Relaxed structures from a DFT study of an O vacancy near the interface of amorphous Al2O3 on amorphous InGaZn4O7

They can include metastable forms and reference structures, such as a clean host or a free molecule. Learned potentials proposed many of the starting structures, and made any amorphous part.

A periodic cell (Al52Ga11In11O154Zn44), relaxed in r2SCAN:
272
Lattice="11 0 0 0 11 0 0 0 25.5228" pbc="T T T"
Al 3.609 1.335 0.042
Zn 3.555 4.375 0.066
Zn 0.543 1.317 0.221
O 5.51 3.893 0.172
O 8.563 7.742 0.18
Al 10.655 4.572 0.347
Zn 2.258 6.939 0.356
Zn 5.058 8.624 0.37
Ga 6.629 0.465 0.498
Zn 10.506 7.896 0.491
O 6.995 9.702 0.591
In 7.498 5.777 0.666
O 3.173 8.821 0.789
Zn 8.619 2.234 1.424
O 5.935 7.195 1.398
O 2.957 5.579 1.452
O 3.958 1.842 1.697
O 10.419 1.505 1.849
O 6.857 1.31 2.113
O 7.738 3.866 2.052
O 10.814 4.453 2.137
O 0.83 7.602 2.144
In 7.728 8.4 2.133
In 5.683 3.134 2.283
Zn 4.446 6.473 2.391
O 8.45 6.473 2.507
Zn 1.31 5.696 2.582
Zn 2.372 8.869 2.633
Zn 10.714 10.857 2.842
O 9.538 9.303 3.001
Ga 3.056 0.92 3.055
O 1.673 10.647 3.058
Zn 0.325 2.756 3.168
O 4.852 4.81 3.315
In 8.935 4.747 3.576
O 3.772 7.859 3.636
O 2.163 2.433 3.743
Zn 10.579 7.738 3.685
O 6.954 9.523 3.688
O 4.431 10.895 3.734
Zn 6.355 0.505 3.794
O 5.393 2.402 4.437
O 1.921 5.472 4.444
Zn 5.21 8.954 4.431
Ga 8.659 9.974 4.646
O 10.212 3.333 4.719
In 3.371 3.847 4.681
O 10.304 0.12 4.839
Zn 5.741 5.723 4.796
O 9.906 6.255 4.894
O 0.975 8.399 4.979
Zn 2.634 7.263 5.134
O 7.533 4.906 5.203
Zn 1.141 10.393 5.23
O 7.669 0.413 5.362
O 6.389 7.339 5.55
Zn 4.428 0.721 5.558
In 0.334 4.873 5.751
Ga 8.19 6.757 5.823
O 8.931 8.586 5.844
Zn 9.48 1.601 5.916
O 2.587 0.461 6.004
O 4.642 4.66 6.075
In 6.463 3.207 6.153
O 4.972 9.752 6.215
O 1.84 3.644 6.645
In 10.916 8.205 6.819
Zn 1.551 1.694 6.934
O 3.373 7.646 6.875
Zn 6.585 10.778 6.887
O 5.47 1.438 7.086
O 8.243 2.505 7.159
Zn 5.463 8.055 7.21
Zn 3.148 9.694 7.266
O 0.579 6.232 7.42
O 1.154 9.762 7.441
O 10.764 1.568 7.574
O 8.543 6.598 7.66
Zn 4.622 5.081 7.955
O 6.159 3.94 8.183
Zn 2.342 6.789 8.225
In 8.703 8.794 8.395
O 6.782 9.524 8.361
Ga 1.938 3.837 8.513
Zn 4.259 1.228 8.596
Zn 9.713 2.926 8.562
Zn 7.241 5.486 8.6
O 5.624 6.7 8.643
Zn 0.173 10.95 8.632
Zn 7.013 2.291 8.762
O 2.582 2.148 8.911
Zn 10.166 5.798 8.863
O 3.978 10.322 8.956
O 3.095 5.106 9.157
O 0.337 4.035 9.376
O 8.72 4.571 9.441
O 9.588 10.313 9.677
O 5.724 1.395 9.948
O 2.643 7.673 9.917
O 8.579 2.103 10.091
Zn 5.793 10.179 10.052
Zn 4.801 7.29 10.226
O 1.218 0.025 10.293
O 10.601 7.03 10.317
In 2.883 9.715 10.68
Ga 8.587 0.42 10.827
In 2.169 1.753 11.011
Ga 8.394 3.713 11.129
Ga 1.259 7.245 11.061
Zn 0.38 4.444 11.329
Zn 3.486 5.029 11.293
O 4.777 8.886 11.279
Zn 10.79 10.009 11.345
Ga 5.446 2.434 11.417
O 6.58 3.91 11.402
O 7.183 10.441 11.379
O 3.746 3.158 11.582
O 3.505 0.366 11.86
O 9.595 4.968 11.892
O 4.93 6.176 11.906
Zn 9.361 6.943 11.874
O 1.232 8.837 11.973
O 1.75 5.737 12.065
O 9.779 0.424 12.229
O 0.72 2.72 12.158
O 9.433 8.685 12.619
Zn 6.436 5.333 12.781
O 8.477 2.687 12.909
Zn 4.77 7.867 12.988
Zn 7.767 9.629 13.015
Ga 10.204 1.992 13.133
O 5.655 1.632 13.176
Al 4.134 0.543 13.462
O 7.998 6.266 13.591
Zn 0.089 8.63 13.647
Zn 9.558 5.187 13.864
O 3.015 7.53 13.863
Al 1.994 6.067 14.023
Ga 7.126 2.45 14.13
Zn 4.326 3.26 14.077
O 6.364 8.344 14.104
Zn 1.595 2.7 14.156
O 2.744 4.429 14.229
O 0.198 6.703 14.165
O 6.195 4.104 14.345
O 4.248 9.979 14.35
O 0.246 1.253 14.404
O 3.211 1.662 14.359
O 10.543 3.727 14.424
O 7.237 10.647 14.616
O 1.275 9.639 14.823
Al 2.884 8.906 14.946
Al 7.58 7.332 14.977
Al 5.813 9.774 15.263
Al 0.393 0.008 15.55
O 7.813 1.908 15.774
O 9.08 7.821 15.829
O 1.76 5.994 15.939
O 9.734 10.43 15.946
Al 8.153 0.201 15.981
O 4.333 5.718 16.013
Al 0.131 6.746 15.998
Al 10.781 3.796 16.141
Al 2.951 4.459 16.143
Al 5.887 4.792 16.068
O 4.604 3.27 16.17
O 6.82 6.388 16.23
O 1.506 3.257 16.268
O 5.338 0.167 16.557
O 10.085 5.433 16.577
O 3.193 8.396 16.596
O 6.394 8.908 16.705
O 7.39 4.166 16.99
O 0.341 8.204 17.049
Al 9.743 8.979 16.968
O 0.91 0.533 17.066
Al 4.839 1.792 17.103
O 9.858 2.878 17.257
Al 3.527 6.505 17.431
Al 1.624 1.995 17.535
Al 7.96 2.544 17.538
Al 8.545 5.375 17.549
O 7.749 0.025 17.724
Al 6.425 7.467 17.806
Al 1.922 8.65 17.83
O 3.291 1.533 17.941
O 3.05 4.748 17.929
Al 6.09 10.258 17.987
O 6.167 2.334 18.208
O 5.035 6.55 18.447
O 7.784 6.609 18.575
O 2.42 7.2 18.635
O 9.477 9.428 18.668
O 2.22 10.033 18.841
O 1.096 2.938 18.93
O 8.781 1.908 19.106
Al 10.198 3.075 19.113
O 9.169 4.579 19.098
O 5.971 8.823 19.078
Al 8.94 0.144 19.247
O 5.091 0.138 19.333
Al 3.33 0.342 19.257
Al 2.499 4.188 19.484
Al 5.734 3.092 19.723
O 3.932 3.106 20.099
O 6.451 4.686 20.059
O 1.123 5.291 20.075
Al 5.187 5.923 20.094
O 0.721 8.408 20.147
Al 9.993 8.498 20.066
Al 8.18 5.619 20.161
O 10.669 0.253 20.264
Al 2.012 6.958 20.342
Al 1.175 10.14 20.425
O 9.338 6.983 20.475
O 3.56 5.575 20.641
Al 5.027 8.639 20.571
O 7.748 10.8 20.555
O 2.439 0.418 20.796
Al 6.101 0.343 20.881
O 10.526 3.029 20.95
O 3.296 8.331 20.984
O 5.893 2.069 21.154
O 5.846 7.157 21.195
Al 0.561 4.363 21.436
O 9.507 9.18 21.645
Al 10.734 1.426 21.677
O 5.28 9.979 21.662
Al 4.237 2.627 21.847
O 8.36 5.54 22.028
O 2.177 3.756 22.056
O 1.817 6.631 22.149
Al 9.018 7.29 22.197
Al 8.395 10.474 22.23
O 0.935 10.063 22.368
O 9.221 1.122 22.523
Al 3.271 5.33 22.52
Al 2.336 0.312 22.59
O 3.947 1.143 22.775
O 4.698 4.078 22.813
Al 2.958 8.064 22.757
O 1.055 1.611 22.943
O 6.822 0.317 22.981
O 10.774 4.805 22.978
O 7.623 7.929 23.016
Al 5.961 7.217 23.09
O 4.196 6.824 23.167
Al 8.936 4.575 23.349
O 10.424 7.486 23.282
O 7.535 3.368 23.398
Al 10.604 9.301 23.392
Al 5.054 10.55 23.388
Al 7.884 1.651 23.549
O 3.24 9.838 23.496
Al 0.801 6.352 23.674
Al 1.631 3.256 23.788
O 8.951 9.942 23.899
Al 6.021 4.206 23.998
O 2.267 5.086 24.104
O 5.74 8.864 24.093
O 6.52 5.868 24.199
O 1.921 7.858 24.232
Al 7.702 8.87 24.572
O 3.014 2.729 24.764
Al 2.099 9.559 25.023
O 5.033 0.395 25.078
O 0.381 3.148 25.122
O 9.05 4.728 25.126
O 0.28 9.528 25.105
O 8 1.445 25.271
O 0.333 6.142 25.45
O 2.163 0.31 25.513

A periodic cell (Al52Ga11In11O154Zn44), relaxed in r2SCAN:
272
Lattice="11 0 0 0 11 0 0 0 25.5228" pbc="T T T"
Al 3.607 1.336 0.036
Zn 3.557 4.378 0.06
Zn 0.542 1.324 0.175
O 5.509 3.889 0.171
O 8.557 7.739 0.168
Al 10.655 4.575 0.347
Zn 2.255 6.931 0.341
Zn 5.061 8.616 0.353
Ga 6.622 0.464 0.511
Zn 10.502 7.896 0.48
O 6.989 9.698 0.573
In 7.508 5.782 0.661
O 3.18 8.822 0.78
Zn 8.609 2.231 1.423
O 2.963 5.585 1.446
O 5.938 7.193 1.398
O 3.949 1.838 1.697
O 10.424 1.513 1.816
O 7.755 3.88 2.043
O 6.852 1.296 2.129
O 10.83 4.449 2.137
O 0.845 7.598 2.144
In 7.719 8.405 2.114
In 5.704 3.15 2.277
Zn 4.439 6.49 2.397
O 8.478 6.489 2.51
Zn 1.324 5.692 2.586
Zn 2.389 8.857 2.619
Zn 10.682 10.842 2.749
O 9.536 9.294 2.948
Ga 3.048 0.927 3.046
O 1.659 10.638 3.035
Zn 0.316 2.739 3.161
O 4.851 4.834 3.31
In 8.932 4.756 3.587
Zn 10.557 7.721 3.654
O 3.776 7.872 3.659
O 6.946 9.549 3.656
O 2.146 2.393 3.798
O 4.367 10.944 3.845
Zn 6.284 0.574 3.869
O 5.477 2.467 4.371
O 1.948 5.454 4.444
Zn 5.283 8.88 4.466
Ga 8.638 9.981 4.602
O 10.194 3.311 4.703
In 3.402 3.819 4.663
O 10.275 0.126 4.764
Zn 5.737 5.703 4.816
O 9.947 6.242 4.901
O 0.923 8.374 5.009
Zn 2.607 7.278 5.149
Zn 1.065 10.331 5.067
O 7.547 4.931 5.222
O 7.668 0.4 5.377
O 6.369 7.321 5.585
Zn 4.265 0.444 5.732
In 0.358 4.812 5.715
O 8.938 8.571 5.749
Ga 8.165 6.771 5.841
Zn 9.439 1.548 5.91
In 6.448 3.185 6.147
O 4.624 4.643 6.085
O 2.394 0.151 6.213
O 5.096 9.716 6.209
O 1.807 3.534 6.626
In 10.678 7.986 6.758
O 3.329 7.676 6.901
Zn 6.66 10.763 6.945
O 5.388 1.422 7.029
Zn 1.51 1.606 7.034
O 8.215 2.46 7.153
Zn 5.438 8.127 7.275
O 0.607 6.147 7.379
Zn 2.813 9.542 7.44
O 10.695 1.416 7.586
O 8.789 6.681 7.608
O 0.845 9.279 7.814
Zn 4.657 5.1 7.966
O 6.231 4.015 8.149
Zn 2.277 6.807 8.255
Zn 9.712 2.85 8.549
Ga 1.948 3.827 8.48
O 6.692 9.581 8.474
Zn 4.231 1.21 8.566
Zn 7.335 5.606 8.606
O 5.66 6.722 8.629
Zn 0.015 10.798 8.659
Zn 7.002 2.355 8.782
Zn 10.212 5.707 8.842
O 2.555 2.12 8.881
O 3.82 10.329 8.932
O 3.093 5.099 9.116
O 0.345 3.948 9.356
O 8.729 4.515 9.371
In 8.031 8.544 9.703
O 9.489 10.171 9.724
O 5.698 1.398 9.936
O 2.723 7.638 9.949
O 8.554 2.081 10.087
Zn 5.647 10.296 10.087
Zn 4.82 7.311 10.232
O 1.133 0.019 10.298
O 10.766 6.9 10.251
In 2.816 9.709 10.705
Ga 8.591 0.416 10.835
In 2.104 1.752 10.978
Ga 8.382 3.725 11.107
Ga 1.325 7.216 11.092
Zn 0.35 4.489 11.303
Zn 3.493 5.034 11.293
O 4.754 8.93 11.28
O 7.237 10.284 11.3
Ga 5.41 2.462 11.402
O 6.56 3.921 11.362
Zn 10.757 9.974 11.398
O 3.705 3.156 11.522
Zn 9.147 6.998 11.492
O 3.478 0.385 11.823
O 9.551 5.016 11.829
O 4.93 6.186 11.898
O 1.241 8.816 11.978
O 0.69 2.75 12.137
O 1.774 5.713 12.104
O 9.757 0.432 12.246
O 9.471 8.633 12.6
Zn 6.467 5.359 12.753
O 8.45 2.687 12.866
Zn 4.776 7.878 12.976
Zn 7.81 9.573 13.034
O 5.651 1.622 13.134
Ga 10.183 2.033 13.129
Al 4.117 0.554 13.428
O 7.971 6.25 13.624
Zn 0.071 8.578 13.66
Zn 9.641 5.332 13.778
O 3.029 7.54 13.866
Al 2.032 6.069 14.041
Ga 7.119 2.462 14.106
Zn 1.582 2.726 14.129
Zn 4.328 3.261 14.088
O 6.352 8.343 14.103
O 2.749 4.427 14.249
O 0.242 6.681 14.22
O 3.196 1.677 14.318
O 6.173 4.099 14.323
O 4.24 9.999 14.326
O 0.225 1.291 14.402
O 10.505 3.77 14.382
O 7.239 10.637 14.591
O 1.263 9.648 14.792
Al 2.877 8.93 14.932
Al 7.565 7.322 14.979
Al 5.804 9.78 15.245
Al 0.387 0.018 15.521
O 7.801 1.907 15.748
O 9.041 7.845 15.835
O 9.733 10.441 15.933
Al 8.148 0.202 15.959
O 4.346 5.706 16.014
O 1.829 6.019 15.989
Al 0.191 6.723 16.047
Al 10.747 3.789 16.101
Al 5.896 4.792 16.055
O 4.596 3.261 16.165
Al 2.967 4.438 16.156
O 6.82 6.387 16.249
O 1.484 3.272 16.256
O 5.336 0.177 16.539
O 10.102 5.437 16.59
O 3.187 8.431 16.584
O 6.357 8.91 16.697
O 0.925 0.528 17.037
O 7.394 4.163 16.971
O 0.34 8.214 17.045
Al 9.739 8.987 16.953
Al 4.835 1.79 17.104
O 9.848 2.868 17.235
Al 3.502 6.502 17.407
Al 1.61 2.001 17.517
Al 7.959 2.542 17.52
Al 8.533 5.391 17.53
O 7.744 0.025 17.705
Al 6.412 7.473 17.803
Al 1.924 8.671 17.821
O 3.28 1.544 17.933
O 3.064 4.733 17.938
Al 6.081 10.259 17.969
O 6.165 2.338 18.201
O 5.01 6.574 18.443
O 7.77 6.61 18.579
O 2.405 7.208 18.62
O 9.48 9.434 18.659
O 2.211 10.046 18.844
O 1.086 2.933 18.922
O 8.78 1.907 19.092
Al 10.191 3.079 19.097
O 9.158 4.578 19.081
O 5.981 8.836 19.079
Al 8.937 0.145 19.233
O 5.082 0.145 19.315
Al 3.319 0.358 19.253
Al 2.496 4.18 19.487
Al 5.73 3.093 19.717
O 6.439 4.688 20.05
O 3.927 3.094 20.104
O 1.119 5.293 20.064
Al 8.175 5.62 20.148
Al 5.177 5.928 20.079
O 0.718 8.413 20.149
Al 9.99 8.499 20.056
O 10.666 0.257 20.263
Al 2.006 6.962 20.329
Al 1.17 10.146 20.424
O 9.344 6.979 20.466
O 7.748 10.807 20.546
O 3.555 5.571 20.636
Al 5.026 8.641 20.562
O 2.436 0.424 20.798
Al 6.097 0.341 20.857
O 10.517 3.035 20.942
O 3.295 8.33 20.975
O 5.896 2.065 21.147
O 5.84 7.156 21.187
Al 0.55 4.371 21.426
O 9.501 9.18 21.636
O 5.276 9.986 21.65
Al 10.728 1.434 21.67
Al 4.249 2.62 21.845
O 2.163 3.764 22.05
O 8.353 5.54 22.019
O 1.813 6.634 22.141
Al 9.017 7.291 22.186
Al 8.394 10.479 22.221
O 0.933 10.066 22.369
O 9.219 1.126 22.523
Al 3.266 5.33 22.51
Al 2.334 0.315 22.59
Al 2.957 8.064 22.747
O 3.946 1.144 22.78
O 4.694 4.073 22.814
O 1.05 1.613 22.944
O 6.822 0.313 22.983
O 10.767 4.816 22.969
O 7.62 7.926 23.006
Al 5.958 7.213 23.078
O 4.193 6.822 23.16
Al 8.931 4.578 23.342
O 10.42 7.49 23.277
O 7.533 3.367 23.398
Al 10.601 9.302 23.386
Al 5.056 10.553 23.38
O 3.241 9.837 23.489
Al 7.88 1.648 23.552
Al 0.795 6.354 23.664
Al 1.629 3.265 23.779
O 8.951 9.942 23.892
Al 6.02 4.205 23.996
O 2.265 5.09 24.1
O 5.737 8.862 24.078
O 6.515 5.868 24.197
O 1.919 7.86 24.225
Al 7.698 8.871 24.557
O 3.005 2.732 24.767
Al 2.1 9.557 25.014
O 5.032 0.394 25.079
O 0.376 3.158 25.107
O 9.051 4.733 25.12
O 0.278 9.528 25.104
O 7.992 1.444 25.274
O 0.33 6.146 25.444
O 2.162 0.309 25.504

A periodic cell (Al52Ga11In11O154Zn44, charge +1, net moment 1 μB), relaxed in r2SCAN:
272
Lattice="11 0 0 0 11 0 0 0 25.5228" pbc="T T T"
Al 3.626 1.349 0.033
Zn 3.573 4.383 0.051
Zn 0.555 1.325 0.184
O 5.519 3.883 0.168
O 8.566 7.754 0.179
Al 10.684 4.578 0.348
Zn 2.281 6.936 0.331
Zn 10.522 7.899 0.439
Zn 5.088 8.632 0.375
Ga 6.646 0.495 0.511
O 7.005 9.725 0.589
In 7.56 5.814 0.661
O 3.205 8.826 0.784
Zn 8.614 2.301 1.414
O 2.987 5.593 1.443
O 5.998 7.196 1.429
O 3.962 1.865 1.694
O 10.418 1.546 1.817
O 6.877 1.343 2.127
O 7.751 3.968 2.055
O 10.845 4.469 2.138
O 0.849 7.604 2.104
In 7.729 8.441 2.128
In 5.703 3.178 2.269
Zn 4.462 6.503 2.385
Zn 1.341 5.705 2.566
O 8.658 6.58 2.56
Zn 2.363 8.869 2.607
Zn 10.663 10.88 2.754
Ga 3.048 0.945 3.022
O 9.521 9.336 2.984
O 1.654 10.668 3.004
Zn 0.314 2.772 3.156
O 4.862 4.855 3.322
Zn 10.477 7.66 3.533
In 8.914 4.805 3.634
O 3.784 7.888 3.628
O 6.939 9.552 3.689
Zn 6.299 0.589 3.846
O 2.145 2.408 3.787
O 4.374 10.961 3.821
O 5.488 2.469 4.369
O 1.924 5.469 4.443
Zn 5.243 8.927 4.463
In 3.387 3.841 4.648
Ga 8.642 9.993 4.631
O 10.171 3.359 4.691
O 10.277 0.147 4.782
Zn 5.731 5.734 4.835
O 0.944 8.398 4.866
O 9.916 6.326 5.03
Zn 1.09 10.362 5.013
Zn 2.619 7.284 5.098
O 7.548 4.992 5.283
O 7.655 0.41 5.387
O 6.339 7.356 5.622
Zn 4.267 0.507 5.694
In 0.339 4.827 5.726
Zn 9.419 1.549 5.918
Ga 8.128 6.845 5.931
O 8.905 8.644 5.879
In 6.435 3.194 6.14
O 4.631 4.634 6.067
O 2.401 0.184 6.173
O 4.99 9.719 6.225
O 1.765 3.532 6.604
In 10.773 8.023 6.595
O 3.304 7.657 6.863
Zn 6.599 10.732 6.898
O 5.39 1.413 7.04
Zn 1.482 1.612 6.986
O 8.209 2.489 7.147
Zn 5.372 8.086 7.29
O 0.49 6.178 7.395
Zn 2.882 9.563 7.372
O 10.678 1.412 7.583
O 0.895 9.282 7.734
O 8.603 6.807 7.793
Zn 4.61 5.059 7.956
O 6.168 3.953 8.164
Zn 2.228 6.799 8.199
O 6.662 9.507 8.4
Zn 9.693 2.845 8.543
Ga 1.925 3.807 8.468
Zn 4.223 1.182 8.578
Zn 0.056 10.779 8.593
Zn 6.967 2.285 8.748
Zn 7.226 5.51 8.668
O 5.615 6.692 8.693
O 2.529 2.091 8.849
Zn 10.172 5.715 8.874
O 3.832 10.294 8.941
O 3.015 5.139 8.961
O 0.309 3.955 9.341
In 8.192 8.447 9.294
O 8.696 4.509 9.387
O 9.479 10.107 9.613
O 5.692 1.35 9.94
O 2.618 7.604 9.93
O 8.534 2.039 10.064
Zn 5.633 10.152 10.059
O 10.588 7.013 10.261
Zn 4.631 7.115 10.287
O 1.119 10.966 10.257
Ga 8.534 0.333 10.735
In 2.799 9.65 10.694
In 2.104 1.693 10.937
Ga 8.368 3.673 11.106
Ga 1.226 7.186 11.057
Zn 0.331 4.403 11.293
O 4.705 8.814 11.261
Zn 10.729 9.917 11.316
O 7.195 10.23 11.251
Ga 5.393 2.435 11.387
O 6.558 3.887 11.394
O 3.677 3.102 11.458
Zn 9.19 6.95 11.728
O 3.447 0.324 11.824
O 9.545 4.964 11.835
Zn 3.439 4.891 11.993
O 4.896 6.126 12.024
O 1.189 8.784 11.961
O 9.71 0.359 12.142
O 0.671 2.671 12.098
O 1.637 5.708 12.121
O 9.411 8.656 12.589
Zn 6.472 5.311 12.8
O 8.483 2.667 12.893
Ga 10.177 1.905 13.037
Zn 4.762 7.875 13.007
Zn 7.745 9.6 13.004
O 5.622 1.617 13.148
Al 4.08 0.531 13.423
O 8.004 6.26 13.595
Zn 0.048 8.635 13.643
Zn 9.621 5.241 13.806
O 2.978 7.529 13.86
Ga 7.131 2.417 14.116
Zn 1.533 2.728 14.121
O 2.803 4.465 14.128
Al 1.923 6.093 14.058
O 6.37 8.356 14.099
Zn 4.361 3.171 14.202
O 0.161 6.744 14.19
O 3.146 1.665 14.297
O 4.234 9.984 14.338
O 0.176 1.257 14.371
O 10.649 3.815 14.397
O 6.202 4.07 14.358
O 7.232 10.669 14.584
O 1.26 9.657 14.791
Al 2.862 8.913 14.937
Al 7.587 7.334 14.975
Al 5.808 9.792 15.254
Al 0.378 0.02 15.525
O 7.82 1.909 15.767
O 9.083 7.827 15.837
O 1.717 5.947 15.913
O 9.728 10.43 15.937
Al 8.147 0.199 15.973
O 4.33 5.716 16.01
Al 0.1 6.765 16.011
Al 10.813 3.838 16.126
Al 2.952 4.478 16.149
Al 5.904 4.805 16.074
O 1.543 3.259 16.234
O 4.601 3.265 16.198
O 6.804 6.404 16.221
O 5.349 0.179 16.547
O 10.088 5.448 16.599
O 3.183 8.392 16.58
O 6.397 8.919 16.693
O 0.925 0.549 17.027
O 7.401 4.179 16.989
O 0.347 8.217 17.049
Al 9.745 8.991 16.973
Al 4.861 1.789 17.14
O 9.88 2.909 17.231
Al 3.563 6.515 17.45
Al 1.642 2.002 17.514
Al 7.987 2.557 17.523
Al 8.567 5.368 17.57
O 7.757 0.019 17.718
Al 6.447 7.476 17.801
Al 1.928 8.657 17.83
O 3.301 1.536 17.944
O 3.056 4.767 17.927
Al 6.101 10.259 17.981
O 6.195 2.344 18.216
O 5.064 6.549 18.448
O 7.804 6.615 18.57
O 2.441 7.212 18.634
O 9.489 9.436 18.671
O 2.222 10.047 18.831
O 1.113 2.95 18.905
O 8.815 1.908 19.075
Al 10.223 3.081 19.098
O 9.181 4.576 19.112
O 5.984 8.828 19.073
Al 8.956 0.149 19.242
O 5.103 0.146 19.321
Al 3.339 0.345 19.257
Al 2.517 4.194 19.483
Al 5.76 3.105 19.731
O 3.955 3.119 20.095
O 6.474 4.698 20.068
O 1.142 5.299 20.07
Al 5.208 5.932 20.102
O 0.736 8.414 20.142
Al 10.008 8.505 20.069
Al 8.196 5.626 20.169
O 10.684 0.257 20.263
Al 2.029 6.967 20.34
Al 1.188 10.147 20.424
O 9.352 6.992 20.478
O 3.579 5.588 20.639
Al 5.046 8.649 20.573
O 7.764 10.816 20.553
O 2.456 0.423 20.794
Al 6.114 0.353 20.87
O 10.552 3.03 20.937
O 3.314 8.344 20.98
O 5.91 2.075 21.156
O 5.866 7.168 21.198
Al 0.578 4.368 21.427
O 9.524 9.19 21.648
Al 10.75 1.433 21.673
O 5.3 9.992 21.66
Al 4.254 2.639 21.847
O 2.196 3.764 22.049
O 8.374 5.552 22.038
O 1.834 6.643 22.145
Al 9.033 7.3 22.201
Al 8.411 10.488 22.229
O 0.956 10.068 22.365
O 9.238 1.134 22.524
Al 3.291 5.341 22.516
Al 2.355 0.32 22.587
O 3.964 1.153 22.776
O 4.718 4.091 22.813
Al 2.975 8.078 22.753
O 1.071 1.616 22.943
O 6.841 0.324 22.991
O 10.793 4.812 22.969
O 7.637 7.94 23.016
Al 5.978 7.225 23.093
O 4.212 6.837 23.167
Al 8.959 4.579 23.347
O 10.437 7.497 23.289
O 7.555 3.38 23.4
Al 10.62 9.315 23.384
Al 5.074 10.567 23.389
O 3.261 9.85 23.496
Al 7.901 1.662 23.552
Al 0.816 6.358 23.661
Al 1.646 3.266 23.777
O 8.968 9.954 23.901
Al 6.041 4.217 24.001
O 2.285 5.098 24.098
O 5.758 8.873 24.098
O 6.532 5.881 24.217
O 1.935 7.872 24.227
Al 7.709 8.891 24.563
O 3.024 2.738 24.757
Al 2.122 9.569 25.02
O 5.053 0.411 25.085
O 0.397 3.159 25.11
O 9.076 4.733 25.129
O 0.298 9.546 25.101
O 8.016 1.472 25.278
O 0.351 6.145 25.436
O 2.183 0.319 25.52
